Relaxed point defects in LaAuO3 (Pbcm)

Each is one defect in a periodic cell, named by the atoms that it adds and removes. Nearby atoms may have rearranged, and its site needn't be the most stable one. Unless it was free, the lattice is the bulk crystal's, which may come from another functional.

One O vacancy (Au24La24O71), relaxed in PBEsol:
119
Lattice="0 0 11.3365 12.0372 0 0 12.0372 13.0138 11.3365" pbc="T T T"
La 4.955 1.038 1.434
La 13.004 1.047 1.439
La 8.983 1.075 1.43
O 13.386 3.237 2.847
O 3.043 0.979 2.878
O 7.053 1.044 2.861
O 11.08 1.042 2.884
Au 6.291 2.23 4.244
Au 2.316 2.169 4.261
Au 10.329 2.22 4.274
O 3.034 0.963 5.637
O 7.051 1.054 5.632
O 11.06 1.018 5.655
O 9.314 3.232 5.687
O 13.394 3.212 5.699
O 5.308 3.261 5.655
O 11.007 5.418 5.699
O 7.039 5.471 5.676
O 15.103 5.456 5.711
La 15.068 7.661 6.991
La 4.956 1.046 7.072
La 12.987 1.035 7.107
La 8.964 1.051 7.094
Au 6.29 4.29 7.071
Au 10.276 4.267 7.109
Au 14.349 4.289 7.112
La 11.092 7.541 7.061
La 7.067 7.564 7.076
O 7.045 1.035 8.533
O 3.041 1.052 8.534
O 11.036 1.062 8.546
O 5.316 3.257 8.491
O 9.307 3.256 8.545
O 13.358 3.274 8.531
O 7.044 5.474 8.46
O 11.056 5.462 8.477
O 15.06 5.506 8.478
O 8.995 7.53 8.528
O 12.993 7.563 8.537
O 17.016 7.556 8.498
O 14.759 9.764 8.559
Au 2.3 2.23 9.935
Au 6.291 2.225 9.917
La 8.964 5.443 9.91
La 12.994 5.478 9.918
La 16.985 5.457 9.885
Au 9.75 8.73 9.899
Au 13.757 8.729 9.945
Au 17.783 8.73 9.892
Au 10.309 2.237 9.953
O 3.055 1.045 11.319
O 7.05 1.052 11.31
O 11.071 1.051 11.331
O 5.309 3.262 11.326
O 17.042 7.541 11.285
O 9.024 7.551 11.316
O 10.717 9.781 11.315
O 14.745 9.784 11.318
O 18.767 9.756 11.317
O 9.368 3.286 11.391
O 13.369 3.262 11.356
O 7.046 5.478 11.353
O 11.061 5.517 11.352
O 15.067 5.499 11.364
O 13.011 7.582 11.398
O 13.018 12.026 11.368
O 17.032 11.977 11.366
O 21.028 12.013 11.382
Au 6.285 4.296 12.74
La 7.082 7.56 12.744
La 11.009 7.598 12.694
La 15.198 7.609 12.707
Au 13.74 10.789 12.73
Au 17.791 10.786 12.745
Au 21.787 10.811 12.749
Au 10.37 4.343 12.775
Au 14.314 4.328 12.768
O 7.046 5.471 14.132
O 11.167 5.58 14.125
O 14.624 9.626 14.083
O 10.728 9.743 14.147
O 17.026 11.943 14.145
O 21.06 11.99 14.149
O 5.306 3.264 14.16
O 9.402 3.299 14.195
O 14.958 5.597 14.153
O 9 7.527 14.183
O 17.06 7.543 14.174
O 18.78 9.758 14.158
O 13.003 11.944 14.153
Au 13.589 8.516 15.386
La 8.961 5.448 15.586
La 16.98 5.463 15.576
Au 9.751 8.715 15.575
Au 17.798 8.726 15.574
La 15.086 11.798 15.634
La 11.112 11.947 15.605
La 19.119 11.968 15.585
La 12.981 5.314 15.698
O 12.928 7.391 16.88
O 17.04 7.533 16.949
O 8.997 7.534 16.964
O 10.711 9.754 16.996
O 18.762 9.761 16.995
O 17.064 11.998 17.018
O 21.031 11.986 17.035
O 14.836 9.806 17.138
O 13.024 11.961 17.069
Au 17.783 10.802 18.411
Au 21.778 10.793 18.416
Au 13.816 10.826 18.485
O 10.721 9.752 19.819
O 18.759 9.764 19.826
O 17.029 11.984 19.803
O 21.039 11.975 19.814
O 12.984 12.017 19.855
La 11.093 11.985 21.262
La 15.096 11.98 21.261
La 19.112 11.969 21.255
